Relaxed point defects in Hf2BN (Cmcm)

Each is one defect in a periodic cell, named by the atoms that it adds and removes. Nearby atoms may have rearranged, and its site needn't be the most stable one. Unless it was free, the lattice is the bulk crystal's, which may come from another functional.

O in place of one N atom (B18Hf36N17O), relaxed in r2SCAN:
72
Lattice="0 0 9.539 5.0027 -9.2581 0 20.0108 -18.5162 0" pbc="T T T"
N 21.685 -24.252 0.795
Hf 21.694 -22.079 0.795
B 18.349 -18.967 0.795
Hf 16.672 -17.186 0.795
N 13.334 -14.994 0.795
Hf 13.325 -12.82 0.795
Hf 10.005 -12.74 0.795
B 10.005 -9.771 0.795
B 6.664 -9.709 0.795
Hf 5.003 -7.916 0.795
Hf 8.342 -7.928 0.795
O 5.003 -5.699 0.795
N 20.011 -22.035 2.384
Hf 16.685 -19.851 2.386
Hf 20.011 -19.847 2.382
B 15.008 -18.067 2.386
B 18.343 -18.038 2.387
Hf 11.726 -14.97 2.427
Hf 15.008 -14.954 2.378
N 11.678 -12.794 2.389
Hf 8.328 -10.593 2.386
B 6.671 -8.78 2.387
Hf 3.283 -5.712 2.427
N 3.33 -3.536 2.389
N 5.003 -5.731 3.946
N 21.673 -24.248 3.978
Hf 21.681 -22.071 3.97
B 18.345 -18.98 3.975
Hf 16.669 -17.188 3.978
N 13.346 -14.99 3.978
Hf 10.005 -12.821 3.96
Hf 13.338 -12.813 3.97
B 6.669 -9.722 3.975
B 10.005 -9.738 3.975
Hf 5.003 -7.92 3.972
Hf 8.344 -7.93 3.978
N 20.011 -22.037 5.564
Hf 16.677 -19.855 5.564
Hf 20.011 -19.848 5.564
B 15.008 -18.063 5.564
B 18.342 -18.047 5.564
Hf 11.663 -14.96 5.564
Hf 15.008 -14.951 5.564
N 11.673 -12.785 5.564
Hf 8.337 -10.597 5.564
B 6.672 -8.789 5.564
Hf 3.345 -5.702 5.564
N 3.335 -3.527 5.564
N 21.673 -24.248 7.151
Hf 21.681 -22.071 7.159
B 18.345 -18.98 7.154
Hf 16.669 -17.188 7.151
N 13.346 -14.99 7.151
Hf 10.005 -12.821 7.169
Hf 13.338 -12.813 7.159
B 6.669 -9.722 7.154
B 10.005 -9.738 7.153
Hf 5.003 -7.92 7.157
Hf 8.344 -7.93 7.151
N 5.003 -5.731 7.182
N 20.011 -22.035 8.745
Hf 16.685 -19.851 8.743
Hf 20.011 -19.847 8.747
B 15.008 -18.067 8.743
B 18.343 -18.038 8.742
Hf 11.726 -14.97 8.702
N 11.678 -12.794 8.74
Hf 8.328 -10.593 8.743
B 6.671 -8.78 8.742
Hf 3.283 -5.712 8.702
N 3.33 -3.536 8.74
Hf 15.008 -14.954 8.75

C in place of one N atom (B18CHf36N17), relaxed in r2SCAN:
72
Lattice="0 0 9.539 5.0027 -9.2581 0 20.0108 -18.5162 0" pbc="T T T"
N 21.666 -24.246 0.795
Hf 21.685 -22.068 0.795
B 18.334 -19.003 0.795
Hf 16.679 -17.182 0.795
N 13.353 -14.988 0.795
Hf 10.005 -12.808 0.795
Hf 13.334 -12.81 0.795
B 6.679 -9.745 0.795
B 10.005 -9.709 0.795
Hf 5.003 -7.958 0.795
Hf 8.335 -7.924 0.795
C 5.003 -5.745 0.795
N 20.011 -22.045 2.38
Hf 20.011 -19.854 2.386
Hf 16.67 -19.847 2.385
B 18.341 -18.055 2.386
B 15.008 -18.035 2.384
Hf 11.655 -14.952 2.372
Hf 15.008 -14.959 2.394
N 11.679 -12.78 2.393
Hf 8.343 -10.589 2.385
B 6.673 -8.797 2.386
Hf 3.353 -5.694 2.372
N 3.329 -3.522 2.393
N 21.677 -24.248 3.975
Hf 21.673 -22.071 3.979
B 18.341 -18.992 3.975
Hf 16.678 -17.183 3.975
N 13.342 -14.99 3.975
Hf 10.005 -12.81 3.968
Hf 13.346 -12.813 3.979
B 6.672 -9.734 3.975
B 10.005 -9.724 3.975
Hf 5.003 -7.928 3.974
Hf 8.336 -7.925 3.975
N 5.003 -5.731 3.997
N 20.011 -22.042 5.564
Hf 16.674 -19.849 5.564
Hf 20.011 -19.849 5.564
B 15.008 -18.045 5.564
B 18.344 -18.048 5.564
Hf 11.682 -14.957 5.564
Hf 15.008 -14.956 5.564
N 11.667 -12.784 5.564
Hf 8.339 -10.591 5.564
B 6.669 -8.79 5.564
Hf 3.326 -5.699 5.564
N 3.341 -3.525 5.564
Hf 21.673 -22.071 7.15
Hf 13.346 -12.813 7.15
N 5.003 -5.731 7.132
N 21.677 -24.248 7.154
B 18.341 -18.992 7.154
Hf 16.678 -17.183 7.154
N 13.342 -14.99 7.154
Hf 10.005 -12.81 7.161
B 6.672 -9.734 7.154
B 10.005 -9.724 7.154
Hf 5.003 -7.928 7.155
Hf 8.336 -7.925 7.154
N 20.011 -22.045 8.749
Hf 20.011 -19.854 8.743
Hf 16.67 -19.847 8.744
B 18.341 -18.055 8.743
B 15.008 -18.035 8.745
Hf 15.008 -14.959 8.734
N 11.679 -12.78 8.736
Hf 8.343 -10.589 8.744
B 6.673 -8.797 8.743
N 3.329 -3.522 8.736
Hf 11.655 -14.952 8.756
Hf 3.353 -5.694 8.756

Cl in place of one N atom (B18ClHf36N17), relaxed in r2SCAN:
72
Lattice="0 0 9.539 5.0027 -9.2581 0 20.0108 -18.5162 0" pbc="T T T"
N 21.679 -24.227 0.795
Hf 21.719 -22.044 0.795
B 18.335 -18.997 0.795
Hf 16.672 -17.191 0.795
N 13.34 -14.969 0.795
Hf 13.3 -12.786 0.795
Hf 10.005 -12.387 0.795
B 10.005 -9.791 0.795
B 6.678 -9.739 0.795
Hf 5.003 -8.041 0.795
Hf 8.341 -7.933 0.795
Cl 5.003 -5.601 0.795
N 20.011 -22.042 2.385
Hf 20.011 -19.856 2.389
Hf 16.686 -19.833 2.393
B 15.008 -18.057 2.389
B 18.332 -18.015 2.401
Hf 15.008 -14.953 2.362
N 11.678 -12.832 2.386
Hf 8.327 -10.575 2.393
B 6.681 -8.757 2.401
N 3.33 -3.574 2.386
Hf 11.825 -15.053 2.507
Hf 3.184 -5.795 2.507
Hf 10.005 -12.809 3.948
N 5.003 -5.716 3.944
N 21.628 -24.24 4.014
Hf 21.688 -22.052 3.976
B 18.343 -18.984 3.981
Hf 16.654 -17.196 3.995
N 13.391 -14.982 4.014
Hf 13.331 -12.794 3.976
B 6.671 -9.726 3.981
B 10.005 -9.749 3.983
Hf 5.003 -7.927 3.973
Hf 8.36 -7.938 3.995
N 20.011 -22.034 5.564
Hf 16.674 -19.865 5.564
Hf 20.011 -19.845 5.564
B 15.008 -18.096 5.564
B 18.339 -18.056 5.564
Hf 11.652 -14.97 5.564
Hf 15.008 -14.928 5.564
N 11.672 -12.804 5.564
Hf 8.34 -10.607 5.564
B 6.675 -8.798 5.564
Hf 3.356 -5.712 5.564
N 3.336 -3.546 5.564
N 21.628 -24.24 7.115
B 18.343 -18.984 7.148
Hf 16.654 -17.196 7.134
N 13.391 -14.982 7.115
B 6.671 -9.726 7.148
B 10.005 -9.749 7.146
Hf 8.36 -7.938 7.134
Hf 21.688 -22.052 7.153
Hf 10.005 -12.809 7.181
Hf 13.331 -12.794 7.153
Hf 5.003 -7.927 7.156
N 5.003 -5.716 7.185
Hf 11.825 -15.053 8.622
Hf 3.184 -5.795 8.622
N 20.011 -22.042 8.744
Hf 20.011 -19.856 8.74
Hf 16.686 -19.833 8.735
B 15.008 -18.057 8.74
B 18.332 -18.015 8.728
N 11.678 -12.832 8.743
Hf 8.327 -10.575 8.735
B 6.681 -8.757 8.728
N 3.33 -3.574 8.743
Hf 15.008 -14.953 8.766

H in place of one N atom (B18HHf36N17), relaxed in r2SCAN:
72
Lattice="0 0 9.539 5.0027 -9.2581 0 20.0108 -18.5162 0" pbc="T T T"
N 21.626 -24.236 0.795
Hf 21.717 -22.074 0.795
B 18.349 -18.976 0.795
Hf 16.69 -17.184 0.795
N 13.393 -14.978 0.795
Hf 13.302 -12.816 0.795
Hf 10.005 -12.746 0.795
B 10.005 -9.774 0.795
B 6.665 -9.718 0.795
Hf 5.003 -7.902 0.795
Hf 8.323 -7.926 0.795
H 5.003 -5.653 0.795
N 20.011 -22.045 2.374
Hf 16.679 -19.852 2.384
Hf 20.011 -19.845 2.377
B 15.008 -18.057 2.387
B 18.338 -18.047 2.394
Hf 11.677 -14.991 2.383
Hf 15.008 -14.964 2.385
N 11.694 -12.794 2.411
Hf 8.334 -10.594 2.384
B 6.675 -8.789 2.394
Hf 3.331 -5.733 2.383
N 3.314 -3.536 2.411
Hf 10.005 -12.825 3.941
Hf 5.003 -7.916 3.948
N 21.681 -24.237 3.971
Hf 21.672 -22.069 3.98
B 18.343 -18.986 3.977
Hf 16.672 -17.184 3.973
N 13.338 -14.979 3.971
Hf 13.347 -12.811 3.98
B 6.67 -9.727 3.977
B 10.005 -9.728 3.973
Hf 8.341 -7.926 3.973
N 5.003 -5.718 4.021
N 20.011 -22.049 5.564
Hf 16.674 -19.853 5.564
Hf 20.011 -19.84 5.564
B 15.008 -18.051 5.564
B 18.346 -18.036 5.564
Hf 11.671 -14.974 5.564
Hf 15.008 -14.969 5.564
N 11.658 -12.794 5.564
Hf 8.34 -10.594 5.564
B 6.668 -8.778 5.564
Hf 3.337 -5.716 5.564
N 3.35 -3.536 5.564
Hf 21.672 -22.069 7.149
Hf 13.347 -12.811 7.149
N 5.003 -5.718 7.108
N 21.681 -24.237 7.158
B 18.343 -18.986 7.152
Hf 16.672 -17.184 7.156
N 13.338 -14.979 7.158
Hf 10.005 -12.825 7.188
B 6.67 -9.727 7.152
B 10.005 -9.728 7.156
Hf 5.003 -7.916 7.181
Hf 8.341 -7.926 7.156
Hf 16.679 -19.852 8.745
B 15.008 -18.057 8.741
B 18.338 -18.047 8.735
Hf 11.677 -14.991 8.746
Hf 15.008 -14.964 8.743
N 11.694 -12.794 8.718
Hf 8.334 -10.594 8.745
B 6.675 -8.789 8.735
Hf 3.331 -5.733 8.746
N 3.314 -3.536 8.718
N 20.011 -22.045 8.755
Hf 20.011 -19.845 8.752

P in place of one N atom (B18Hf36N17P), relaxed in r2SCAN:
72
Lattice="0 0 9.539 5.0027 -9.2581 0 20.0108 -18.5162 0" pbc="T T T"
N 21.648 -24.241 0.795
Hf 21.674 -22.046 0.795
B 18.314 -19.059 0.795
Hf 16.692 -17.19 0.795
N 13.371 -14.983 0.795
Hf 13.345 -12.788 0.795
Hf 10.005 -12.67 0.795
B 6.699 -9.801 0.795
B 10.005 -9.722 0.795
Hf 5.003 -8.117 0.795
Hf 8.321 -7.932 0.795
P 5.003 -5.788 0.795
N 20.011 -22.053 2.386
Hf 20.011 -19.874 2.399
Hf 16.664 -19.845 2.396
B 18.334 -18.093 2.392
B 15.008 -18.025 2.382
Hf 15.008 -14.959 2.379
N 11.708 -12.76 2.41
Hf 8.35 -10.587 2.396
B 6.68 -8.835 2.392
N 3.301 -3.502 2.41
Hf 11.781 -14.914 2.463
Hf 3.228 -5.656 2.463
N 21.639 -24.246 4.007
Hf 21.667 -22.05 3.995
B 18.339 -19.004 3.98
Hf 16.679 -17.19 3.976
N 13.38 -14.988 4.007
Hf 10.005 -12.807 3.979
Hf 13.351 -12.791 3.995
B 6.675 -9.746 3.98
B 10.005 -9.712 3.979
Hf 5.003 -7.925 3.961
Hf 8.334 -7.932 3.976
N 5.003 -5.73 3.999
N 20.011 -22.043 5.564
Hf 16.667 -19.846 5.564
Hf 20.011 -19.844 5.564
B 15.008 -18.04 5.564
B 18.347 -18.047 5.564
Hf 11.67 -14.951 5.564
Hf 15.008 -14.95 5.564
N 11.669 -12.779 5.564
Hf 8.347 -10.588 5.564
B 6.666 -8.789 5.564
Hf 3.338 -5.693 5.564
N 3.34 -3.521 5.564
N 21.639 -24.246 7.122
Hf 21.667 -22.05 7.134
B 18.339 -19.004 7.149
N 13.38 -14.988 7.122
Hf 10.005 -12.807 7.15
Hf 13.351 -12.791 7.134
B 6.675 -9.746 7.149
B 10.005 -9.712 7.149
N 5.003 -5.73 7.13
Hf 16.679 -17.19 7.152
Hf 5.003 -7.925 7.168
Hf 8.334 -7.932 7.152
N 20.011 -22.053 8.743
Hf 20.011 -19.874 8.73
Hf 16.664 -19.845 8.733
B 18.334 -18.093 8.737
B 15.008 -18.025 8.747
Hf 11.781 -14.914 8.665
N 11.708 -12.76 8.719
Hf 8.35 -10.587 8.733
B 6.68 -8.835 8.737
Hf 3.228 -5.656 8.665
N 3.301 -3.502 8.719
Hf 15.008 -14.959 8.75

Si in place of one N atom (B18Hf36N17Si), relaxed in r2SCAN:
72
Lattice="0 0 9.539 5.0027 -9.2581 0 20.0108 -18.5162 0" pbc="T T T"
N 21.626 -24.231 0.795
Hf 21.681 -22.035 0.795
B 18.305 -19.08 0.795
Hf 16.706 -17.187 0.795
N 13.393 -14.973 0.795
Hf 13.338 -12.777 0.795
Hf 10.005 -12.664 0.795
B 6.709 -9.822 0.795
B 10.005 -9.704 0.795
Hf 5.003 -8.161 0.795
Hf 8.307 -7.929 0.795
Si 5.003 -5.818 0.795
N 20.011 -22.06 2.385
Hf 20.011 -19.88 2.4
Hf 16.657 -19.844 2.395
B 18.33 -18.107 2.394
B 15.008 -18.012 2.379
Hf 15.008 -14.963 2.386
N 11.715 -12.759 2.417
Hf 8.357 -10.586 2.395
B 6.683 -8.849 2.394
N 3.293 -3.501 2.417
Hf 11.785 -14.91 2.464
Hf 3.223 -5.652 2.464
Hf 5.003 -7.923 3.946
N 21.637 -24.241 4.006
Hf 21.665 -22.041 3.998
B 18.338 -19.012 3.98
Hf 16.682 -17.191 3.977
N 13.382 -14.983 4.006
Hf 10.005 -12.799 3.971
Hf 13.354 -12.782 3.998
B 6.676 -9.754 3.98
B 10.005 -9.707 3.979
Hf 8.332 -7.932 3.977
N 5.003 -5.72 4.024
N 20.011 -22.045 5.564
Hf 16.664 -19.845 5.564
Hf 20.011 -19.841 5.564
B 15.008 -18.034 5.564
B 18.351 -18.045 5.564
Hf 11.674 -14.952 5.564
Hf 15.008 -14.951 5.564
N 11.665 -12.781 5.564
Hf 8.35 -10.587 5.564
B 6.663 -8.787 5.564
Hf 3.334 -5.694 5.564
N 3.343 -3.523 5.564
N 21.637 -24.241 7.123
Hf 21.665 -22.041 7.131
B 18.338 -19.012 7.148
N 13.382 -14.983 7.123
Hf 13.354 -12.782 7.131
B 6.676 -9.754 7.148
B 10.005 -9.707 7.15
N 5.003 -5.72 7.105
Hf 16.682 -17.191 7.152
Hf 10.005 -12.799 7.158
Hf 5.003 -7.923 7.183
Hf 8.332 -7.932 7.152
N 20.011 -22.06 8.744
Hf 20.011 -19.88 8.729
Hf 16.657 -19.844 8.733
B 18.33 -18.107 8.735
B 15.008 -18.012 8.749
Hf 15.008 -14.963 8.743
Hf 11.785 -14.91 8.665
N 11.715 -12.759 8.712
Hf 8.357 -10.586 8.733
B 6.683 -8.849 8.735
Hf 3.223 -5.652 8.665
N 3.293 -3.501 8.712
